Relaxed structures from a DFT study of interstitial F at the Σ3 (112)[1-10] symmetric tilt grain boundary in CsCl-type IrAl

They can include metastable forms and reference structures, such as a clean host or a free molecule. Learned potentials proposed many of the starting structures, and made any amorphous part.

A periodic cell (Al80FIr80), relaxed in r2SCAN with the first 24 atoms held:
161
Lattice="8.4672 5.1851 0 -8.4672 5.1851 0 0 0 24.7844" pbc="T T T"
Ir -2.117 1.778 0
Ir 2.117 1.778 0
Al -6.35 4.373 0
Al -2.117 4.373 0
Al 2.117 4.373 0
Al 6.35 4.373 0
Ir -2.117 6.963 0
Ir 2.117 6.963 0
Al 0 0.901 1.334
Al -4.234 6.087 1.334
Al 0 6.087 1.334
Al 4.234 6.087 1.334
Ir -4.233 3.48 1.367
Ir 0 3.48 1.367
Ir 4.233 3.48 1.367
Ir 0 8.665 1.367
Al 0 0.901 23.45
Ir -4.233 3.48 23.418
Ir 0 3.48 23.418
Ir 4.233 3.48 23.418
Al -4.234 6.087 23.45
Al 0 6.087 23.45
Al 4.234 6.087 23.45
Ir 0 8.665 23.418
Al -2.117 2.601 2.489
Al 2.116 2.602 2.489
Ir -6.351 5.202 2.518
Ir -2.118 5.201 2.517
Ir 2.116 5.204 2.515
Ir 6.349 5.201 2.518
Al -2.118 7.786 2.488
Al 2.118 7.787 2.489
Al -4.234 4.332 3.74
Al 0 4.332 3.738
Al 4.231 4.333 3.738
Al 0 9.518 3.74
Ir -0.001 1.735 3.769
Ir -4.234 6.92 3.769
Ir -0.001 6.92 3.765
Ir 4.233 6.92 3.771
Ir -2.118 3.46 4.966
Ir 2.117 3.465 4.96
Al -2.118 6.048 4.956
Al 6.351 6.049 4.957
Al -6.351 6.051 4.956
Al 2.116 6.051 4.958
Ir -2.12 8.645 4.964
Ir 2.118 8.646 4.967
Al 0.001 2.591 6.181
Al 4.232 2.591 6.185
Ir -4.233 5.183 6.183
Ir -0.001 5.186 6.177
Ir 4.233 5.183 6.183
Al 0 7.769 6.164
Al 4.234 7.775 6.187
Ir 0.001 10.368 6.182
Ir -2.114 1.719 7.396
Ir 2.117 1.728 7.386
Al -6.344 4.323 7.417
Al -2.118 4.315 7.41
Al 2.118 4.319 7.41
Al 6.347 4.316 7.406
Ir -2.118 6.904 7.398
Ir 2.117 6.908 7.402
Al 0.015 0.862 8.646
Ir -4.232 3.438 8.598
Ir 4.232 3.442 8.601
Ir 0.004 3.453 8.579
Al -4.242 6.032 8.633
Al 0.004 6.03 8.631
Al 4.229 6.036 8.629
Ir 0.003 8.616 8.555
Ir -2.12 5.157 9.841
Ir 6.345 5.167 9.838
Al -2.108 2.583 9.879
Al 2.114 2.575 9.882
Ir -6.345 5.165 9.859
Ir 2.122 5.161 9.85
Al -2.132 7.745 9.884
Al 2.134 7.77 9.92
Al -0.13 9.38 10.863
Ir -0.008 1.779 11.013
Al -4.178 4.292 11.044
Al 0.003 4.293 11.045
Ir -4.238 6.888 11.016
Ir 0.001 6.877 11.007
Ir 4.297 6.855 11.011
Al 4.221 4.286 11.054
Ir -2.057 3.413 12.393
Ir 2.098 3.408 12.392
Al -6.286 6.022 12.393
Al -2.095 5.986 12.393
Al 2.103 5.954 12.393
Al 6.355 5.988 12.393
Ir 2.517 8.403 12.392
Ir -2.259 8.54 12.392
F 0.578 9.802 12.393
Al -4.178 4.292 13.742
Al 0.004 4.292 13.741
Al 4.222 4.285 13.732
Ir -0.007 1.779 13.772
Ir -4.237 6.888 13.77
Ir 0.003 6.877 13.779
Ir 4.297 6.855 13.775
Al -0.129 9.38 13.923
Al -2.107 2.583 14.906
Al 2.115 2.575 14.903
Ir -6.345 5.165 14.927
Ir -2.12 5.157 14.945
Ir 2.122 5.161 14.935
Ir 6.345 5.166 14.947
Al -2.132 7.746 14.901
Al 2.135 7.77 14.866
Al 0.016 0.862 16.14
Ir -4.232 3.438 16.188
Ir 4.232 3.443 16.185
Ir 0.004 3.453 16.206
Al -4.242 6.032 16.152
Al 0.004 6.03 16.155
Al 4.229 6.037 16.156
Ir 0.003 8.616 16.231
Ir -2.113 1.719 17.389
Ir 2.118 1.728 17.399
Al -6.343 4.323 17.368
Al -2.117 4.315 17.375
Al 2.119 4.319 17.375
Al 6.348 4.316 17.379
Ir -2.118 6.904 17.387
Ir 2.117 6.907 17.383
Al 0.001 2.591 18.604
Ir -8.465 5.183 18.603
Ir -4.232 5.183 18.602
Ir -0.001 5.185 18.608
Ir 4.233 5.183 18.602
Al -4.234 7.776 18.6
Al 0 7.769 18.621
Al 4.235 7.775 18.598
Ir -2.117 3.459 19.819
Ir 2.117 3.465 19.825
Al -2.117 6.048 19.829
Al 6.352 6.048 19.827
Al -6.35 6.051 19.829
Al 2.117 6.05 19.827
Ir -2.119 8.645 19.82
Ir 2.119 8.646 19.818
Ir 0 1.735 21.016
Al -4.234 4.331 21.045
Al 0 4.331 21.047
Al 4.232 4.332 21.047
Ir -4.233 6.92 21.015
Ir 0 6.92 21.02
Ir 4.234 6.919 21.014
Al 0 9.517 21.045
Al -2.117 2.6 22.295
Al 2.117 2.602 22.296
Ir -6.35 5.201 22.267
Ir -2.117 5.2 22.267
Ir 2.117 5.203 22.269
Ir 6.35 5.201 22.266
Al -2.117 7.785 22.297
Al 2.118 7.786 22.295

A periodic cell (Al80FIr80), relaxed in r2SCAN with the first 24 atoms held:
161
Lattice="8.4672 5.1851 0 -8.4672 5.1851 0 0 0 24.7844" pbc="T T T"
Ir -2.117 1.778 0
Ir 2.117 1.778 0
Al -6.35 4.373 0
Al -2.117 4.373 0
Al 2.117 4.373 0
Al 6.35 4.373 0
Ir -2.117 6.963 0
Ir 2.117 6.963 0
Al 0 0.901 1.334
Al -4.234 6.087 1.334
Al 0 6.087 1.334
Al 4.234 6.087 1.334
Ir -4.233 3.48 1.367
Ir 0 3.48 1.367
Ir 4.233 3.48 1.367
Ir 0 8.665 1.367
Al 0 0.901 23.45
Ir -4.233 3.48 23.418
Ir 0 3.48 23.418
Ir 4.233 3.48 23.418
Al -4.234 6.087 23.45
Al 0 6.087 23.45
Al 4.234 6.087 23.45
Ir 0 8.665 23.418
Al -2.11 2.605 2.487
Al 2.123 2.607 2.487
Ir -6.343 5.209 2.51
Ir -2.109 5.206 2.515
Ir 2.123 5.207 2.514
Ir 6.358 5.206 2.514
Al -2.109 7.791 2.485
Al 2.124 7.793 2.487
Al -4.218 4.34 3.735
Al 0.016 4.34 3.737
Al 4.249 4.342 3.733
Al 0.017 9.528 3.736
Ir 0.016 1.744 3.768
Ir -4.215 6.928 3.765
Ir 0.015 6.93 3.764
Ir 4.25 6.932 3.76
Al -6.327 6.059 4.944
Al 2.137 6.065 4.946
Ir -2.095 3.47 4.962
Ir 2.142 3.472 4.96
Al -2.091 6.058 4.95
Al 6.375 6.063 4.954
Ir -2.09 8.659 4.957
Ir 2.139 8.667 4.952
Al -4.204 2.608 6.177
Al 0.03 2.606 6.182
Ir -8.432 5.201 6.182
Ir -4.202 5.195 6.178
Ir 0.031 5.194 6.173
Ir 4.263 5.21 6.16
Al -4.196 7.79 6.166
Al 0.033 7.794 6.176
Ir -2.08 1.736 7.397
Ir 2.164 1.735 7.382
Al -6.309 4.336 7.419
Al -2.083 4.326 7.407
Al 2.158 4.348 7.405
Al 6.396 4.335 7.391
Ir -2.068 6.915 7.382
Ir 2.15 6.945 7.357
Ir 4.308 3.461 8.549
Al 0.06 0.876 8.641
Ir -4.195 3.449 8.6
Ir 0.038 3.459 8.588
Al -4.173 6.035 8.618
Al 0.033 6.059 8.622
Al 4.258 6.053 8.611
Ir 0.046 8.657 8.598
Al 2.077 2.595 9.759
Ir -2.017 5.11 9.83
Ir 6.437 5.194 9.826
Ir 2.121 5.258 9.791
Al -2.071 2.578 9.906
Ir -6.28 5.198 9.879
Al -2.06 7.77 9.86
Al 2.135 7.797 9.886
Al 4.409 4.448 10.967
Ir -3.962 6.655 11.018
Ir 0.017 6.914 11.02
Ir 4.244 6.9 11.012
Ir 0.054 1.722 11.061
Al -4.196 4.233 11.063
Al 0.033 4.306 11.091
Al 0.025 9.486 11.058
F 3.183 3.125 11.159
Ir -2.202 3.345 12.429
Al -2.075 5.936 12.429
Al -6.37 5.985 12.446
Al 2.075 5.955 12.393
Al 6.365 5.971 12.418
Ir -2.202 8.573 12.391
Ir 2.055 8.573 12.411
Ir 1.705 3.418 12.744
Al -4.281 4.26 13.732
Al -0.056 9.456 13.744
Ir -0.096 1.658 13.836
Al 4.141 4.234 13.758
Al -0.171 4.308 13.827
Ir 4.186 6.847 13.761
Ir -4.296 6.855 13.784
Ir -0.043 6.891 13.777
Al -2.182 2.546 14.925
Ir 6.286 5.124 14.943
Al -2.167 7.745 14.891
Al 2.086 7.742 14.906
Al 2.071 2.541 14.994
Ir -6.394 5.133 14.951
Ir -2.179 5.15 14.966
Ir 2.062 5.171 14.99
Al -0.052 0.818 16.176
Ir -4.272 3.427 16.19
Ir -0.054 3.419 16.23
Ir 4.194 3.424 16.206
Al -4.283 6.022 16.162
Al -0.041 6.024 16.168
Al 4.186 6.016 16.155
Ir -0.04 8.611 16.192
Ir -2.161 1.699 17.4
Ir 2.08 1.699 17.411
Al -6.387 4.297 17.381
Al -2.156 4.3 17.391
Al 2.079 4.306 17.388
Al 6.314 4.299 17.377
Ir -2.151 6.891 17.393
Ir 2.084 6.899 17.402
Al -0.034 2.575 18.619
Al 4.206 2.578 18.61
Ir -4.262 5.169 18.609
Ir -0.03 5.173 18.616
Ir 4.204 5.169 18.611
Ir 8.437 5.167 18.612
Al -0.029 7.763 18.605
Al 4.203 7.762 18.606
Ir -2.141 3.449 19.827
Ir 2.094 3.449 19.827
Al -6.373 6.035 19.842
Al -2.139 6.04 19.832
Al 2.095 6.04 19.834
Al 6.326 6.036 19.835
Ir -2.139 8.634 19.823
Ir 2.095 8.635 19.826
Ir -0.017 1.726 21.021
Al -4.25 4.324 21.049
Al 4.218 4.324 21.048
Ir -4.249 6.912 21.019
Ir -0.016 6.914 21.02
Ir 4.218 6.913 21.02
Al -0.016 9.508 21.05
Al -0.016 4.325 21.051
Al -2.124 2.596 22.3
Al 2.11 2.597 22.299
Ir -6.358 5.196 22.27
Ir -2.124 5.197 22.269
Ir 2.11 5.198 22.27
Ir 6.343 5.196 22.269
Al -2.123 7.781 22.298
Al 2.11 7.781 22.299

A periodic cell (Al80FIr80), relaxed in r2SCAN with the first 24 atoms held:
161
Lattice="8.4672 5.1851 0 -8.4672 5.1851 0 0 0 24.7844" pbc="T T T"
Ir -2.117 1.778 0
Ir 2.117 1.778 0
Al -6.35 4.373 0
Al -2.117 4.373 0
Al 2.117 4.373 0
Al 6.35 4.373 0
Ir -2.117 6.963 0
Ir 2.117 6.963 0
Al 0 0.901 1.334
Al -4.234 6.087 1.334
Al 0 6.087 1.334
Al 4.234 6.087 1.334
Ir -4.233 3.48 1.367
Ir 0 3.48 1.367
Ir 4.233 3.48 1.367
Ir 0 8.665 1.367
Al 0 0.901 23.45
Ir -4.233 3.48 23.418
Ir 0 3.48 23.418
Ir 4.233 3.48 23.418
Al -4.234 6.087 23.45
Al 0 6.087 23.45
Al 4.234 6.087 23.45
Ir 0 8.665 23.418
Al -2.116 2.602 2.485
Al 2.117 2.601 2.487
Ir -6.35 5.202 2.514
Ir -2.117 5.203 2.512
Ir 2.117 5.202 2.513
Ir 6.348 5.202 2.512
Al -2.118 7.785 2.484
Al 2.117 7.787 2.485
Al -4.234 4.335 3.735
Al 0 4.335 3.734
Al 4.231 4.332 3.735
Al -0.001 9.516 3.727
Ir -0.001 1.736 3.762
Ir -4.233 6.92 3.766
Ir 0 6.924 3.76
Ir 4.232 6.922 3.762
Al 6.346 6.05 4.941
Al -6.348 6.052 4.949
Al -2.115 6.051 4.95
Al 2.116 6.052 4.949
Ir -2.118 3.466 4.952
Ir 2.116 3.462 4.957
Ir -2.119 8.644 4.957
Ir 2.116 8.648 4.957
Al 0 2.599 6.169
Ir -4.231 5.184 6.176
Ir 0.003 5.195 6.161
Ir 4.228 5.182 6.17
Al -4.233 7.776 6.18
Al 0.001 7.774 6.176
Al 4.23 7.778 6.168
Ir -0.003 10.362 6.156
Ir -2.128 1.722 7.363
Ir 2.119 1.725 7.381
Al -6.35 4.321 7.397
Al -2.11 4.324 7.4
Al 2.119 4.325 7.41
Al 6.341 4.307 7.392
Ir -2.112 6.903 7.391
Ir 2.122 6.913 7.389
Al -0.011 0.842 8.534
Ir 0.005 3.482 8.548
Ir -4.232 3.448 8.579
Ir 4.225 3.436 8.583
Al -4.229 6.037 8.632
Al 0.02 6.036 8.63
Al 4.227 6.033 8.623
Ir 0.004 8.623 8.585
Al -2.159 2.6 9.819
Ir 6.314 5.129 9.789
Ir -6.366 5.164 9.812
Ir 2.132 5.178 9.849
Al 2.101 2.595 9.88
Ir -2.091 5.173 9.851
Al -2.089 7.766 9.872
Al 2.125 7.768 9.886
Ir -0.185 1.653 10.775
Al 0.052 4.23 11.049
Al -4.16 4.255 11.009
Al 4.325 4.334 11.03
Ir -4.207 6.926 10.989
Ir 0.021 6.88 11.02
Ir 4.253 6.905 11.016
Al -0.006 9.466 11.044
F 1.257 1.601 12.392
Ir -2.043 3.4 12.392
Ir 2.479 3.576 12.393
Al -5.862 5.742 12.394
Al -2.102 5.981 12.393
Al 2.147 5.999 12.394
Al 6.413 5.973 12.393
Ir -2.049 8.556 12.392
Ir 2.147 8.564 12.393
Al 0.053 4.23 13.739
Al -0.005 9.464 13.743
Al -4.159 4.255 13.777
Al 4.326 4.334 13.757
Ir -4.205 6.927 13.797
Ir 0.022 6.879 13.765
Ir 4.255 6.905 13.77
Ir -0.183 1.652 14.01
Al 2.103 2.595 14.905
Ir -2.09 5.173 14.935
Ir 2.133 5.177 14.938
Al -2.087 7.766 14.913
Al 2.126 7.767 14.901
Al -2.158 2.6 14.966
Ir 6.315 5.129 14.997
Ir -6.366 5.164 14.973
Ir -4.232 3.448 16.206
Ir 4.226 3.436 16.203
Ir 0.006 3.482 16.238
Al -4.228 6.037 16.153
Al 0.021 6.036 16.155
Al 4.227 6.034 16.163
Ir 0.005 8.623 16.2
Al -0.011 0.842 16.251
Ir -2.127 1.721 17.423
Ir 2.119 1.724 17.404
Al -6.349 4.32 17.388
Al -2.11 4.323 17.386
Al 2.12 4.324 17.376
Al 6.342 4.307 17.393
Ir -2.112 6.903 17.394
Ir 2.123 6.913 17.397
Al 0 2.598 18.616
Ir -4.23 5.184 18.609
Ir 0.003 5.195 18.625
Ir 4.229 5.182 18.616
Al -4.232 7.776 18.605
Al 0.002 7.773 18.609
Al 4.231 7.777 18.617
Ir -0.002 10.362 18.629
Ir -2.117 3.465 19.834
Ir 2.117 3.461 19.828
Al 6.346 6.049 19.844
Al -6.348 6.052 19.835
Al -2.114 6.051 19.835
Al 2.117 6.051 19.835
Ir -2.118 8.644 19.828
Ir 2.117 8.648 19.829
Ir -0.001 1.735 21.023
Al -4.233 4.334 21.05
Al 4.232 4.331 21.05
Ir -4.232 6.92 21.019
Ir 0.001 6.924 21.024
Ir 4.232 6.921 21.023
Al 0.001 4.334 21.051
Al -0.001 9.515 21.058
Al -2.116 2.602 22.3
Al 2.117 2.601 22.298
Ir -6.349 5.201 22.271
Ir -2.117 5.203 22.274
Ir 2.117 5.202 22.272
Ir 6.349 5.201 22.273
Al -2.117 7.785 22.3
Al 2.117 7.786 22.3

A periodic cell (Al80FIr80), relaxed in r2SCAN with the first 24 atoms held:
161
Lattice="8.4672 5.1851 0 -8.4672 5.1851 0 0 0 24.7844" pbc="T T T"
Ir -2.117 1.778 0
Ir 2.117 1.778 0
Al -6.35 4.373 0
Al -2.117 4.373 0
Al 2.117 4.373 0
Al 6.35 4.373 0
Ir -2.117 6.963 0
Ir 2.117 6.963 0
Al 0 0.901 1.334
Al -4.234 6.087 1.334
Al 0 6.087 1.334
Al 4.234 6.087 1.334
Ir -4.233 3.48 1.367
Ir 0 3.48 1.367
Ir 4.233 3.48 1.367
Ir 0 8.665 1.367
Al 0 0.901 23.45
Ir -4.233 3.48 23.418
Ir 0 3.48 23.418
Ir 4.233 3.48 23.418
Al -4.234 6.087 23.45
Al 0 6.087 23.45
Al 4.234 6.087 23.45
Ir 0 8.665 23.418
Al -2.116 2.591 2.488
Al 2.117 2.591 2.486
Ir -6.35 5.191 2.518
Ir -2.118 5.192 2.517
Ir 2.117 5.192 2.512
Ir 6.351 5.192 2.517
Al -2.117 7.777 2.487
Al 2.118 7.777 2.489
Al -4.234 4.315 3.741
Al -0.001 4.315 3.738
Al 4.235 4.316 3.739
Al 0.002 9.5 3.741
Ir 0.001 1.718 3.768
Ir -4.233 6.902 3.768
Ir -0.001 6.903 3.765
Ir 4.236 6.903 3.769
Al 2.118 6.019 4.936
Ir -2.117 3.437 4.964
Ir 2.119 3.435 4.958
Al -6.349 6.024 4.954
Al -2.116 6.025 4.955
Al 6.354 6.025 4.955
Ir -2.115 8.621 4.962
Ir 2.12 8.618 4.965
Al 0.001 2.559 6.179
Ir -4.234 5.152 6.184
Ir 0 5.15 6.176
Ir 4.238 5.151 6.179
Al -4.229 7.746 6.181
Al -0.001 7.745 6.178
Al 4.242 7.747 6.192
Ir 0.007 10.338 6.181
Ir -2.109 1.681 7.391
Ir 2.123 1.689 7.392
Al -6.34 4.293 7.414
Al -2.121 4.279 7.409
Al 2.123 4.272 7.396
Al 6.351 4.284 7.406
Ir -2.118 6.868 7.391
Ir 2.122 6.853 7.362
Al 0.034 0.809 8.64
Ir -4.234 3.38 8.622
Ir -0.003 3.397 8.583
Ir 4.245 3.397 8.592
Al -4.242 5.987 8.641
Al -0.013 5.983 8.633
Al 4.254 5.977 8.648
Ir -0.007 8.588 8.58
Al 2.039 7.741 9.662
Ir -2.154 5.107 9.827
Ir 2.108 5.065 9.796
Ir 6.447 5.094 9.826
Al 2.13 2.535 9.882
Al -2.032 2.558 9.861
Ir -6.331 5.111 9.881
Al -2.142 7.736 9.869
Ir 0.038 1.688 11.031
Al -0.013 4.261 11.047
Al 4.254 4.259 11.037
Ir -0.145 6.827 10.997
Ir 4.566 6.767 11.006
Ir -4.231 6.876 11.03
Al -4.219 4.257 11.097
Al 0.033 9.405 11.109
F 2.455 7.282 11.353
Ir -2.106 3.434 12.414
Ir 2.114 3.435 12.391
Al -2.124 5.994 12.405
Al 6.425 5.979 12.417
Al -6.342 6.094 12.429
Ir -2.142 8.586 12.404
Al 1.984 5.918 12.523
Ir 2.035 8.899 12.717
Al -0.024 4.339 13.743
Al 4.239 4.355 13.714
Ir -0.01 1.776 13.786
Al -4.227 4.349 13.764
Ir -4.226 6.95 13.779
Ir 4.242 6.935 13.778
Ir 0.005 6.957 13.787
Al -0.052 9.561 13.791
Al -2.124 2.628 14.906
Al 2.12 2.635 14.913
Ir -2.121 5.213 14.941
Ir 6.346 5.207 14.947
Al -2.121 7.812 14.911
Al 2.126 7.813 14.95
Ir 2.114 5.204 14.96
Ir -6.362 5.273 15.018
Al -0.005 0.905 16.171
Ir -4.233 3.494 16.204
Ir -0.003 3.497 16.193
Ir 4.232 3.498 16.187
Al -4.238 6.089 16.164
Al -0.005 6.086 16.157
Al 4.232 6.087 16.152
Ir -0.007 8.674 16.211
Ir -2.118 1.759 17.39
Ir 2.116 1.774 17.411
Al -6.353 4.364 17.389
Al -2.119 4.356 17.378
Al 2.115 4.353 17.39
Al 6.347 4.354 17.382
Ir -2.123 6.942 17.392
Ir 2.116 6.943 17.398
Ir -0.004 0.03 18.614
Al -4.235 2.624 18.607
Al -0.002 2.625 18.607
Al 4.231 2.626 18.604
Ir -4.234 5.216 18.612
Ir -0.004 5.217 18.607
Ir 4.233 5.217 18.605
Al -0.003 7.807 18.609
Ir -2.118 3.484 19.821
Ir 2.115 3.489 19.828
Al -6.352 6.076 19.835
Al -2.119 6.074 19.832
Al 2.115 6.073 19.835
Al 6.349 6.074 19.832
Ir -2.12 8.669 19.822
Ir 2.115 8.67 19.825
Ir -0.002 1.753 21.019
Al -4.235 4.349 21.049
Al -0.002 4.349 21.049
Al 4.232 4.349 21.049
Ir -4.234 6.938 21.018
Ir -0.002 6.937 21.018
Ir 4.233 6.937 21.017
Al -0.002 9.533 21.05
Al -2.117 2.61 22.297
Al 2.116 2.611 22.298
Ir -6.351 5.211 22.27
Ir -2.117 5.21 22.268
Ir 2.116 5.211 22.27
Ir 6.349 5.21 22.269
Al -2.118 7.795 22.298
Al 2.116 7.795 22.299

A slab (Al80FIr80), relaxed in r2SCAN with the first 24 atoms held:
161
Lattice="8.4672 5.1851 0 -8.4672 5.1851 0 0 0 36.31" pbc="T T F"
Al -0.002 0.932 17.431
Ir -4.236 3.514 17.407
Ir -0.002 3.514 17.407
Ir 4.231 3.514 17.407
Al -4.236 6.117 17.431
Al -0.002 6.117 17.431
Al 4.231 6.117 17.431
Ir -0.002 8.699 17.407
Ir -2.119 1.817 18.763
Ir 2.114 1.817 18.763
Al -6.353 4.407 18.77
Al -2.119 4.407 18.77
Al 2.114 4.407 18.77
Al 6.348 4.407 18.77
Ir -2.119 7.002 18.763
Ir 2.114 7.002 18.763
Al -0.002 0.924 20.101
Ir -4.236 3.503 20.126
Ir -0.002 3.503 20.126
Ir 4.231 3.503 20.126
Al -4.236 6.109 20.101
Al -0.002 6.109 20.101
Al 4.231 6.109 20.101
Ir -0.002 8.688 20.126
F 2.119 1.733 4.968
Al -6.352 5.95 6.399
Al -2.141 5.979 6.502
Al 2.117 5.987 6.473
Al 6.372 5.979 6.502
Ir -2.118 3.382 6.657
Ir 2.114 3.461 6.652
Ir -2.119 8.565 6.657
Ir 2.114 8.555 6.653
Al -4.241 4.313 7.5
Al -0.016 4.31 7.522
Al 4.243 4.312 7.519
Al 0 9.497 7.501
Ir 0.015 1.66 7.715
Ir -4.252 6.846 7.717
Ir -0.007 6.85 7.677
Ir 4.239 6.851 7.676
Al -2.117 2.577 8.924
Al 2.113 2.572 8.912
Ir 2.112 5.161 8.947
Al -2.125 7.762 8.924
Al 2.113 7.758 8.92
Ir -6.355 5.172 8.955
Ir -2.122 5.174 8.969
Ir 6.345 5.173 8.969
Al -0.001 0.872 10.084
Al -4.242 6.057 10.084
Al -0.002 6.059 10.07
Al 4.226 6.06 10.07
Ir -4.237 3.473 10.152
Ir -0.005 3.475 10.164
Ir 4.227 3.475 10.164
Ir -0.007 8.658 10.152
Al -6.354 4.333 11.338
Al 2.112 4.335 11.344
Ir -2.122 1.737 11.373
Ir 2.111 1.738 11.372
Al -2.12 4.332 11.351
Al 6.345 4.332 11.351
Ir -2.122 6.922 11.373
Ir 2.112 6.919 11.363
Ir -0.005 0.028 12.586
Al -4.238 2.618 12.551
Al -0.005 2.619 12.556
Al 4.23 2.619 12.556
Ir -4.239 5.213 12.587
Ir -0.004 5.216 12.588
Ir 4.228 5.216 12.588
Al -0.003 7.803 12.551
Ir -2.121 3.487 13.799
Ir 2.112 3.487 13.797
Al -6.354 6.076 13.8
Al -2.12 6.077 13.802
Al 2.113 6.077 13.8
Al 6.346 6.077 13.802
Ir -2.121 8.672 13.799
Ir 2.113 8.67 13.792
Ir -0.004 1.769 14.999
Al -4.238 4.362 15.018
Al -0.004 4.363 15.017
Al 4.23 4.363 15.017
Ir -4.237 6.955 14.999
Ir -0.003 6.956 14.999
Ir 4.23 6.955 14.999
Al -0.003 9.547 15.018
Ir -6.353 5.23 16.246
Ir -2.12 5.231 16.248
Ir 2.114 5.231 16.247
Ir 6.348 5.231 16.248
Al -2.12 2.633 16.272
Al 2.114 2.633 16.271
Al -2.12 7.818 16.271
Al 2.114 7.818 16.27
Al -2.12 2.627 21.269
Al 2.114 2.626 21.269
Ir -6.353 5.228 21.279
Ir -2.12 5.228 21.278
Ir 2.114 5.228 21.278
Ir 6.348 5.228 21.278
Al -2.119 7.812 21.269
Al 2.114 7.812 21.269
Ir -0.004 1.754 22.534
Al -4.237 4.35 22.512
Al -0.004 4.35 22.512
Al 4.23 4.35 22.512
Ir -4.237 6.939 22.534
Ir -0.003 6.939 22.534
Ir 4.23 6.939 22.534
Al -0.004 9.535 22.512
Ir -2.121 3.487 23.723
Ir 2.112 3.487 23.723
Al -6.354 6.07 23.748
Al -2.12 6.07 23.748
Al 2.113 6.07 23.748
Al 6.347 6.07 23.748
Ir -2.121 8.672 23.723
Ir 2.112 8.672 23.723
Ir -4.238 5.186 24.944
Ir -0.004 5.186 24.944
Ir 4.229 5.186 24.944
Ir 8.463 5.186 24.944
Al -4.237 2.6 24.966
Al -0.003 2.6 24.966
Al 4.23 2.6 24.966
Al -0.003 7.785 24.966
Ir -2.121 1.741 26.157
Ir 2.113 1.741 26.157
Al -6.354 4.329 26.24
Al -2.12 4.329 26.24
Al 2.113 4.329 26.24
Al 6.347 4.329 26.24
Ir -2.121 6.926 26.157
Ir 2.112 6.926 26.157
Al -0.003 0.839 27.388
Ir -4.237 3.436 27.351
Ir -0.004 3.436 27.351
Ir 4.23 3.436 27.351
Al -4.236 6.024 27.388
Al -0.003 6.024 27.388
Al 4.231 6.024 27.388
Ir -0.004 8.621 27.351
Ir -6.35 5.107 28.639
Ir -2.117 5.107 28.639
Ir 2.117 5.107 28.639
Ir 6.351 5.107 28.639
Al -2.119 2.563 28.804
Al 2.114 2.563 28.804
Al -2.119 7.748 28.804
Al 2.114 7.748 28.804
Ir -0.001 1.633 29.66
Ir -4.234 6.819 29.66
Ir -0.001 6.819 29.66
Ir 4.233 6.819 29.66
Al -4.233 4.229 29.812
Al 0.001 4.229 29.813
Al 4.234 4.229 29.812
Al 0.001 9.414 29.812
